Relaxed structures: Pbcm CaNb2O4(100) on Fm-3m NaBr(100)

1 cell of CaNb2O4(100) on 4 of NaBr(100), with [001] along [001]; the film is strained by +1.0% and −0.8% in the plane and −0.1% along its normal. The learned potential PET-MAD placed the film on the substrate, for up to three pairs of terminations. DFT then relaxed up to 6 Å on each side of the interface, with the rest of the substrate held and the rest of the film rigid, and the same atoms of each slab alone.

The interface (28 Br, 20 Ca, 28 Na, 40 Nb and 80 O atoms), relaxed in r2SCAN+rVV10:
196
Lattice="4.165 4.165 0 -8.3299 8.3299 0 0 0 60.48" pbc="T T F"
Br -2.081 6.242 7.152
Br 2.084 6.242 7.152
Br -6.246 10.407 7.152
Br -2.081 10.407 7.152
Na -4.162 4.162 7.282
Na 0.003 4.162 7.282
Na -8.327 8.327 7.282
Na -4.162 8.327 7.282
Na -2.074 2.085 10.143
Na -6.239 6.25 10.143
Na -2.074 6.25 10.143
Na -6.239 10.415 10.143
Br 0 4.162 10.18
Br -4.165 8.327 10.18
Br 0 8.327 10.18
Br -4.165 12.492 10.18
Na 0 0 13.113
Br -2.083 2.083 13.113
Br 2.083 2.083 13.113
Na -4.165 4.165 13.113
Na 0 4.165 13.113
Br -6.247 6.247 13.113
Br -2.083 6.247 13.113
Na -4.165 8.33 13.113
Br 0 0 16.058
Na -2.082 2.082 16.058
Na 2.083 2.083 16.058
Br -4.165 4.165 16.058
Br 0 4.165 16.058
Na -6.247 6.247 16.058
Na -2.083 6.247 16.058
Br -4.165 8.33 16.058
Na 0 0 19.003
Br -2.082 2.082 19.003
Br 2.083 2.083 19.003
Na -4.165 4.165 19.003
Na 0 4.165 19.003
Br -6.247 6.247 19.003
Br -2.083 6.247 19.003
Na -4.165 8.33 19.003
Na -2.148 2.149 21.842
Br -4.17 4.169 21.945
Na -2.031 6.196 21.852
Na -6.243 10.406 21.934
Br -0.009 4.174 21.999
Br 4.096 4.232 22.028
Br -4.117 8.28 22.018
Na -2.097 10.424 21.952
Br 1.976 2.183 24.794
Br -1.982 10.306 24.817
Na 3.583 4.743 24.982
Na -3.64 7.801 24.967
Br -2.018 6.179 26.577
Br 1.939 6.387 26.58
Nb -6.267 8.34 26.828
Nb -4.179 10.428 26.828
Na 0.528 3.634 26.952
Na -0.442 8.768 27.022
O -4.289 8.45 27.635
O -4.09 12.416 27.623
O -6.146 10.308 27.665
O -2.225 10.551 27.676
Ca 3.033 5.292 29.186
Ca -3.083 7.244 29.183
Nb -5.245 9.406 29.262
Nb -3.134 11.46 29.261
O -1.15 3.268 30.067
O -3.065 5.098 30.059
O 0.892 5.31 30.067
O -0.938 7.225 30.06
O -5.314 7.432 30.111
O -7.23 9.273 30.108
O -3.271 9.475 30.11
O -5.111 11.391 30.108
Nb -1.097 5.257 30.803
Nb 1.048 7.277 30.805
Ca 1.046 3.114 31.014
Ca -1.097 9.422 31.009
Nb -6.272 8.351 31.795
Nb -4.19 10.434 31.795
O -0.198 4.357 32.471
O -1.974 6.133 32.499
O 1.922 6.403 32.502
O 0.146 8.178 32.47
O -4.339 8.501 32.641
O -6.156 10.318 32.612
O -2.223 10.549 32.611
O -4.041 12.367 32.641
Nb -2.109 4.186 33.332
Nb -0.026 6.268 33.331
Ca -1.098 1.098 34.122
Ca -3.12 7.277 34.12
Nb -5.266 9.43 34.279
Nb -3.113 11.438 34.278
O -1.145 3.266 35.034
O -3.07 5.11 35.03
O 0.894 5.306 35.034
O -0.943 7.232 35.028
O -5.31 7.428 35.121
O -7.234 9.276 35.118
O -3.271 9.47 35.122
O -5.108 11.399 35.119
Nb -1.102 5.264 35.874
Nb 1.052 7.272 35.874
Ca 1.045 3.112 36.031
Ca -1.099 9.426 36.031
Nb -6.271 8.352 36.82
Nb -4.19 10.435 36.821
O -0.175 4.337 37.529
O 0.126 8.203 37.523
O -2.223 2.225 37.558
O -1.991 6.152 37.554
O -6.387 6.388 37.644
O -6.155 10.316 37.639
O -8.203 8.205 37.67
O -4.34 8.502 37.672
Nb -2.109 4.186 38.378
Nb -0.026 6.268 38.377
Ca -1.098 1.098 39.168
Ca -3.12 7.277 39.166
Nb -5.266 9.43 39.325
Nb -3.113 11.438 39.324
O -1.145 3.266 40.08
O -3.07 5.11 40.076
O 0.894 5.306 40.08
O -0.943 7.232 40.074
O -5.31 7.428 40.167
O -7.234 9.276 40.164
O -3.271 9.47 40.168
O -5.108 11.399 40.165
Nb -1.102 5.264 40.92
Nb 1.052 7.272 40.92
Ca 1.045 3.112 41.077
Ca -1.099 9.426 41.077
Nb -6.271 8.352 41.866
Nb -4.19 10.435 41.867
O -2.223 2.225 42.604
O -0.175 4.337 42.575
O -1.991 6.152 42.601
O 0.126 8.203 42.569
O -6.387 6.388 42.69
O -8.203 8.205 42.717
O -4.34 8.502 42.718
O -6.155 10.316 42.685
Nb -2.109 4.186 43.424
Nb -0.026 6.268 43.424
Ca -1.098 1.098 44.214
Ca -3.12 7.277 44.212
Nb -5.266 9.43 44.371
Nb -3.113 11.438 44.37
O -1.145 3.266 45.126
O -3.07 5.11 45.122
O 0.894 5.306 45.126
O -0.943 7.232 45.12
O -5.31 7.428 45.213
O -7.234 9.276 45.21
O -3.271 9.47 45.214
O -5.108 11.399 45.211
Nb -1.102 5.264 45.966
Nb 1.052 7.272 45.966
Ca 1.045 3.112 46.123
Ca -1.099 9.426 46.123
Nb -6.271 8.352 46.912
Nb -4.19 10.435 46.913
O -2.222 2.222 47.64
O -4.039 4.039 47.625
O -0.173 4.337 47.628
O -1.988 6.154 47.639
O -6.396 6.397 47.741
O -6.145 10.308 47.738
O -8.198 8.199 47.752
O -4.342 8.509 47.752
Nb -2.106 4.187 48.458
Nb -0.024 6.269 48.458
Ca -3.124 7.291 49.248
Ca -1.088 1.089 49.251
Nb -5.264 9.428 49.401
Nb -3.114 11.442 49.401
O -1.151 3.276 50.181
O -3.057 5.104 50.178
O 0.893 5.319 50.181
O -0.936 7.224 50.178
O -5.319 7.415 50.166
O -7.222 9.287 50.168
O -3.254 9.482 50.167
O -5.127 11.386 50.167
Nb -3.121 3.125 51
Nb -1.085 5.254 51
Ca 1.1 3.063 51.067
Ca -5.31 5.31 51.061
O -2.235 2.243 52.744
O -4.087 4.095 52.721
O -0.119 4.29 52.718
O -1.968 6.142 52.743
Nb -2.104 4.192 53.364
Nb -0.02 6.276 53.364

The strained slab of Pbcm CaNb2O4(100) alone (20 Ca, 40 Nb and 80 O atoms), relaxed in r2SCAN+rVV10:
140
Lattice="4.165 4.165 0 -8.3299 8.3299 0 0 0 40.32" pbc="T T F"
Nb -6.312 8.372 6.9
Nb -4.229 10.454 6.9
O -4.344 8.486 7.649
O -6.165 10.307 7.582
O -2.293 10.601 7.583
O -4.114 12.422 7.649
Ca 3.004 5.302 9.229
Ca -3.134 7.274 9.227
Nb -5.298 9.44 9.291
Nb -3.161 11.469 9.291
O -1.208 3.274 10.111
O -3.088 5.137 10.11
O 0.866 5.348 10.111
O -0.997 7.228 10.11
O -5.349 7.454 10.141
O -7.275 9.289 10.14
O -3.312 9.491 10.14
O -5.147 11.417 10.14
Nb -1.138 5.278 10.853
Nb 1.006 7.299 10.853
Ca 1.001 3.141 11.027
Ca -1.132 9.438 11.026
Nb -6.312 8.372 11.829
Nb -4.23 10.454 11.829
O -0.234 4.374 12.511
O -2.013 6.153 12.543
O 1.881 6.425 12.544
O 0.102 8.203 12.51
O -6.196 10.338 12.642
O -2.264 10.57 12.642
O -4.381 8.524 12.676
O -4.079 12.386 12.676
Nb -2.149 4.207 13.371
Nb -0.067 6.289 13.37
Ca 3.027 5.283 14.161
Ca -3.16 7.298 14.158
Nb -5.307 9.451 14.317
Nb -3.153 11.458 14.317
O -1.186 3.287 15.072
O -3.111 5.13 15.069
O 0.854 5.327 15.072
O -0.983 7.252 15.066
O -5.351 7.449 15.16
O -7.274 9.297 15.157
O -3.312 9.491 15.161
O -5.148 11.419 15.157
Nb -1.143 5.285 15.913
Nb 1.011 7.293 15.913
Ca 1.005 3.133 16.07
Ca -1.139 9.446 16.07
Nb -6.312 8.372 16.859
Nb -4.23 10.455 16.86
O -0.216 4.357 17.567
O -2.031 6.172 17.593
O 1.902 6.41 17.597
O 0.085 8.223 17.561
O -4.38 8.523 17.71
O -6.195 10.336 17.678
O -2.263 10.573 17.683
O -4.079 12.39 17.709
Nb -2.149 4.207 18.417
Nb -0.067 6.289 18.416
Ca 3.027 5.283 19.207
Ca -3.16 7.298 19.204
Nb -5.307 9.451 19.364
Nb -3.153 11.458 19.363
O -1.186 3.287 20.118
O -3.111 5.13 20.115
O 0.854 5.327 20.118
O -0.983 7.252 20.113
O -5.351 7.449 20.206
O -7.274 9.297 20.203
O -3.312 9.491 20.207
O -5.148 11.419 20.203
Nb -1.143 5.285 20.959
Nb 1.011 7.293 20.959
Ca 1.005 3.133 21.116
Ca -1.139 9.446 21.116
Nb -6.312 8.372 21.905
Nb -4.23 10.455 21.905
O -0.216 4.357 22.614
O -2.031 6.172 22.639
O 1.902 6.41 22.643
O 0.085 8.223 22.607
O -6.195 10.336 22.724
O -2.263 10.573 22.729
O -4.38 8.523 22.756
O -4.079 12.39 22.755
Nb -2.149 4.207 23.463
Nb -0.067 6.289 23.462
Ca 3.027 5.283 24.253
Ca -3.16 7.298 24.25
Nb -5.307 9.451 24.41
Nb -3.153 11.458 24.409
O -1.186 3.287 25.164
O -3.111 5.13 25.161
O 0.854 5.327 25.164
O -0.983 7.252 25.159
O -7.274 9.297 25.249
O -5.148 11.419 25.249
O -5.351 7.449 25.252
O -3.312 9.491 25.253
Nb -1.143 5.285 26.005
Nb 1.011 7.293 26.005
Ca 1.005 3.133 26.162
Ca -1.139 9.446 26.162
Nb -6.312 8.372 26.951
Nb -4.23 10.455 26.952
O -0.213 4.357 27.666
O -2.028 6.175 27.677
O 1.903 6.408 27.679
O 0.086 8.224 27.664
O -4.382 8.53 27.791
O -6.185 10.328 27.777
O -2.272 10.582 27.78
O -4.073 12.384 27.791
Nb -2.147 4.208 28.497
Nb -0.065 6.29 28.497
Ca 3.037 5.275 29.29
Ca -3.165 7.311 29.287
Nb -5.304 9.448 29.439
Nb -3.154 11.463 29.44
O -1.192 3.296 30.219
O -3.097 5.124 30.217
O 0.852 5.34 30.219
O -0.976 7.245 30.217
O -5.36 7.436 30.205
O -7.262 9.308 30.206
O -3.294 9.502 30.205
O -5.167 11.407 30.205
Nb -1.126 5.275 31.038
Nb 1.004 7.311 31.039
Ca 1.059 3.083 31.106
Ca -1.186 9.495 31.1
O -0.16 4.311 32.757
O -2.009 6.162 32.782
O 1.89 6.428 32.782
O 0.037 8.28 32.759
Nb -2.144 4.213 33.402
Nb -0.06 6.296 33.402

The interface (28 Br, 20 Ca, 28 Na, 40 Nb and 80 O atoms), relaxed in r2SCAN+rVV10:
196
Lattice="4.165 4.165 0 -8.3299 8.3299 0 0 0 60.48" pbc="T T F"
Br -2.081 6.242 7.006
Br 2.084 6.242 7.006
Br -6.246 10.407 7.006
Br -2.081 10.407 7.006
Na -4.162 4.162 7.135
Na 0.003 4.162 7.135
Na -8.327 8.327 7.135
Na -4.162 8.327 7.135
Na -2.074 2.085 9.997
Br 0 4.162 10.034
Na -6.239 6.25 9.997
Na -2.074 6.25 9.997
Br -4.165 8.327 10.034
Br 0 8.327 10.034
Na -6.239 10.415 9.997
Br -4.165 12.492 10.034
Na 0 0 12.967
Br -2.083 2.083 12.967
Br 2.083 2.083 12.967
Na -4.165 4.165 12.967
Na 0 4.165 12.967
Br -6.247 6.247 12.967
Br -2.083 6.247 12.967
Na -4.165 8.33 12.967
Br 0 0 15.912
Na -2.082 2.082 15.912
Na 2.083 2.083 15.912
Br -4.165 4.165 15.912
Br 0 4.165 15.912
Na -6.247 6.247 15.912
Na -2.083 6.247 15.912
Br -4.165 8.33 15.912
Na 0 0 18.857
Br -2.082 2.082 18.857
Br 2.083 2.083 18.857
Na -4.165 4.165 18.857
Na 0 4.165 18.857
Br -6.247 6.247 18.857
Br -2.083 6.247 18.857
Na -4.165 8.33 18.857
Na 2.047 2.162 21.734
Na 2.119 6.16 21.731
Br -3.985 4.243 21.79
Na -1.976 6.4 21.826
Br -4.346 8.244 21.786
Na -2.189 10.251 21.818
Br -0.022 4.154 21.86
Br -8.306 8.333 21.865
Na -2.959 4.326 24.59
Na -5.367 8.147 24.586
Br -1.258 6.636 24.696
Br -2.899 9.987 24.69
Br -1.857 2.028 26.172
Br 1.876 2.134 26.153
Nb -3.056 7.312 26.677
Nb -1.096 9.38 26.681
Na 0.111 4.153 27.349
Na 4.099 4.168 27.346
O -3.229 5.314 27.428
O -5.093 7.212 27.427
O -1.096 7.46 27.536
O -3.056 9.234 27.54
Ca -3.131 3.226 28.452
Ca -5.187 9.296 28.452
Nb -4.159 6.263 29.099
Nb -2.076 8.345 29.158
O -0.115 0.138 29.787
O -1.916 1.93 29.813
O 1.926 2.265 29.808
O 0.127 4.055 29.787
O -4.282 4.311 29.967
O -6.094 6.119 29.969
O -2.224 6.406 29.968
O -4.036 8.214 29.968
Nb 0.006 2.096 30.564
Nb 2.089 4.179 30.567
Ca -0.99 5.18 31.413
Ca -7.328 7.343 31.414
Nb -5.172 5.2 31.612
Nb -3.145 7.324 31.612
O 0.946 1.199 32.288
O -0.933 2.994 32.288
O 2.986 3.238 32.29
O 1.191 5.12 32.29
O -3.193 5.335 32.434
O -5.123 7.189 32.434
O -1.15 7.383 32.434
O -3.002 9.307 32.434
Nb -1 1.018 33.158
Nb 1.012 3.175 33.157
Ca -3.15 3.171 33.315
Ca -5.171 9.353 33.315
Nb -4.158 6.262 34.104
Nb -2.076 8.345 34.104
O -0.109 0.135 34.842
O -1.925 1.949 34.806
O 1.938 2.247 34.812
O 0.123 4.062 34.838
O -4.274 4.298 34.928
O -4.041 8.227 34.923
O -6.09 6.116 34.954
O -2.226 6.413 34.955
Nb 0.005 2.097 35.661
Nb 2.087 4.179 35.661
Ca -1.006 5.188 36.449
Ca -7.314 7.338 36.452
Nb -5.164 5.183 36.608
Nb -3.153 7.341 36.608
O 0.968 1.177 37.363
O -0.957 3.02 37.36
O 3.008 3.217 37.363
O 1.171 5.142 37.357
O -5.12 7.187 37.448
O -2.994 9.309 37.448
O -3.196 5.339 37.451
O -1.158 7.381 37.452
Nb -1 1.018 38.204
Nb 1.012 3.175 38.203
Ca -3.15 3.171 38.361
Ca -5.171 9.353 38.361
Nb -4.158 6.262 39.15
Nb -2.076 8.345 39.15
O -0.109 0.135 39.888
O -1.925 1.949 39.852
O 1.938 2.247 39.858
O 0.123 4.062 39.884
O -4.274 4.298 39.974
O -6.09 6.116 40
O -2.226 6.413 40.001
O -4.041 8.227 39.969
Nb 0.005 2.097 40.707
Nb 2.087 4.179 40.707
Ca -1.006 5.188 41.495
Ca -7.314 7.338 41.498
Nb -5.164 5.183 41.654
Nb -3.153 7.341 41.654
O 0.968 1.177 42.409
O -0.957 3.02 42.406
O 3.008 3.217 42.409
O 1.171 5.142 42.403
O -3.196 5.339 42.497
O -5.12 7.187 42.494
O -1.158 7.381 42.498
O -2.994 9.309 42.494
Nb -1 1.018 43.25
Nb 1.012 3.175 43.25
Ca -3.15 3.171 43.407
Ca -5.171 9.353 43.407
Nb -4.158 6.262 44.196
Nb -2.076 8.345 44.196
O -0.109 0.135 44.934
O -1.925 1.949 44.898
O 1.938 2.247 44.904
O 0.123 4.062 44.93
O -4.274 4.298 45.02
O -6.09 6.116 45.046
O -2.226 6.413 45.047
O -4.041 8.227 45.015
Nb 0.005 2.097 45.754
Nb 2.087 4.179 45.753
Ca -1.006 5.188 46.541
Ca -7.314 7.338 46.544
Nb -5.164 5.183 46.7
Nb -3.153 7.341 46.7
O 0.968 1.176 47.443
O -0.951 3.023 47.441
O 3.015 3.224 47.443
O 1.166 5.139 47.44
O -3.21 5.351 47.551
O -5.106 7.176 47.551
O -1.161 7.398 47.551
O -2.99 9.294 47.551
Nb -1.004 1.029 48.266
Nb 1.02 3.169 48.266
Ca -3.159 3.182 48.449
Ca -5.158 9.348 48.45
Nb -4.162 6.26 49.256
Nb -2.079 8.343 49.257
O -1.92 1.951 49.94
O 1.941 2.253 49.942
O 0.14 4.057 49.95
O -0.117 0.149 49.951
O -4.303 4.314 49.975
O -6.099 6.116 50.007
O -2.221 6.401 50.002
O -4.023 8.201 49.977
Nb 0.01 2.103 50.758
Nb 2.095 4.185 50.758
Ca -1.028 5.226 51.42
Ca -7.274 7.316 51.424
O 0.925 1.121 52.511
O -0.899 3.093 52.51
O 3.085 3.275 52.51
O 1.109 5.103 52.507
Nb -1.068 1.101 53.16
Nb 1.092 3.114 53.158

The strained slab of Pbcm CaNb2O4(100) alone (20 Ca, 40 Nb and 80 O atoms), relaxed in r2SCAN+rVV10:
140
Lattice="4.165 4.165 0 -8.3299 8.3299 0 0 0 40.32" pbc="T T F"
Nb -5.22 5.262 6.91
Nb -3.075 7.283 6.91
O -3.248 5.299 7.641
O -5.047 7.245 7.641
O -1.091 7.455 7.641
O -3.038 9.254 7.641
Ca -3.124 3.168 8.668
Ca -5.17 9.377 8.669
Nb -4.148 6.272 9.332
Nb -2.065 8.354 9.332
O -0.123 0.158 10.102
O -1.921 1.957 10.053
O 1.949 2.251 10.053
O 0.151 4.048 10.101
O -4.277 4.319 10.148
O -4.018 8.225 10.148
O -6.074 6.114 10.175
O -2.222 6.428 10.175
Nb 0.014 2.104 10.806
Nb 2.097 4.186 10.806
Ca -0.973 5.176 11.644
Ca -7.326 7.364 11.644
Nb -5.163 5.203 11.827
Nb -3.134 7.34 11.827
O 0.96 1.202 12.535
O -0.93 3.007 12.534
O 3 3.241 12.535
O 1.195 5.133 12.534
O -3.194 5.351 12.649
O -5.104 7.191 12.649
O -1.147 7.399 12.65
O -2.987 9.308 12.649
Nb -0.991 1.026 13.389
Nb 1.02 3.183 13.389
Ca -3.142 3.18 13.546
Ca -5.162 9.361 13.546
Nb -4.149 6.271 14.335
Nb -2.067 8.354 14.336
O -1.917 1.957 15.037
O 1.947 2.256 15.044
O -0.1 0.144 15.073
O 0.132 4.071 15.069
O -4.265 4.307 15.159
O -6.081 6.124 15.185
O -2.217 6.421 15.186
O -4.032 8.235 15.154
Nb 0.014 2.105 15.893
Nb 2.096 4.187 15.892
Ca -0.997 5.196 16.68
Ca -7.305 7.347 16.683
Nb -5.155 5.192 16.839
Nb -3.144 7.349 16.84
O 0.977 1.185 17.595
O -0.948 3.029 17.591
O 3.016 3.225 17.594
O 1.18 5.151 17.589
O -3.188 5.347 17.682
O -5.112 7.195 17.679
O -1.149 7.389 17.683
O -2.986 9.318 17.679
Nb -0.991 1.026 18.435
Nb 1.02 3.183 18.435
Ca -3.142 3.18 18.592
Ca -5.162 9.361 18.592
Nb -4.149 6.271 19.381
Nb -2.067 8.354 19.382
O -0.1 0.144 20.119
O -1.917 1.957 20.083
O 1.947 2.256 20.09
O 0.132 4.071 20.115
O -4.265 4.307 20.205
O -6.081 6.124 20.231
O -2.217 6.421 20.233
O -4.032 8.235 20.2
Nb 0.014 2.105 20.939
Nb 2.096 4.187 20.938
Ca -0.997 5.196 21.726
Ca -7.305 7.347 21.729
Nb -5.155 5.192 21.885
Nb -3.144 7.349 21.886
O 0.977 1.185 22.641
O -0.948 3.029 22.637
O 3.016 3.225 22.64
O 1.18 5.151 22.635
O -3.188 5.347 22.728
O -5.112 7.195 22.725
O -1.149 7.389 22.729
O -2.986 9.318 22.726
Nb -0.991 1.026 23.481
Nb 1.02 3.183 23.481
Ca -3.142 3.18 23.638
Ca -5.162 9.361 23.638
Nb -4.149 6.271 24.427
Nb -2.067 8.354 24.428
O -1.917 1.957 25.13
O 1.947 2.256 25.136
O -0.1 0.144 25.165
O 0.132 4.071 25.161
O -4.032 8.235 25.246
O -4.265 4.307 25.251
O -6.081 6.124 25.277
O -2.217 6.421 25.279
Nb 0.014 2.105 25.985
Nb 2.096 4.187 25.984
Ca -0.997 5.196 26.772
Ca -7.305 7.347 26.775
Nb -5.155 5.192 26.931
Nb -3.144 7.349 26.932
O 0.976 1.185 27.675
O -0.942 3.032 27.673
O 3.024 3.233 27.675
O 1.175 5.148 27.671
O -3.201 5.36 27.783
O -5.097 7.184 27.782
O -1.152 7.406 27.782
O -2.981 9.302 27.782
Nb -0.996 1.038 28.497
Nb 1.029 3.177 28.497
Ca -3.151 3.19 28.681
Ca -5.149 9.356 28.681
Nb -4.153 6.269 29.487
Nb -2.07 8.351 29.488
O -0.108 0.158 30.183
O -1.911 1.959 30.171
O 1.949 2.261 30.174
O 0.149 4.066 30.181
O -4.294 4.323 30.206
O -6.09 6.125 30.238
O -2.213 6.41 30.233
O -4.014 8.21 30.208
Nb 0.019 2.112 30.99
Nb 2.103 4.193 30.989
Ca -1.019 5.235 31.652
Ca -7.266 7.325 31.655
O 0.934 1.13 32.742
O -0.89 3.102 32.741
O 3.094 3.284 32.742
O 1.118 5.111 32.739
Nb -1.059 1.11 33.392
Nb 1.1 3.123 33.39
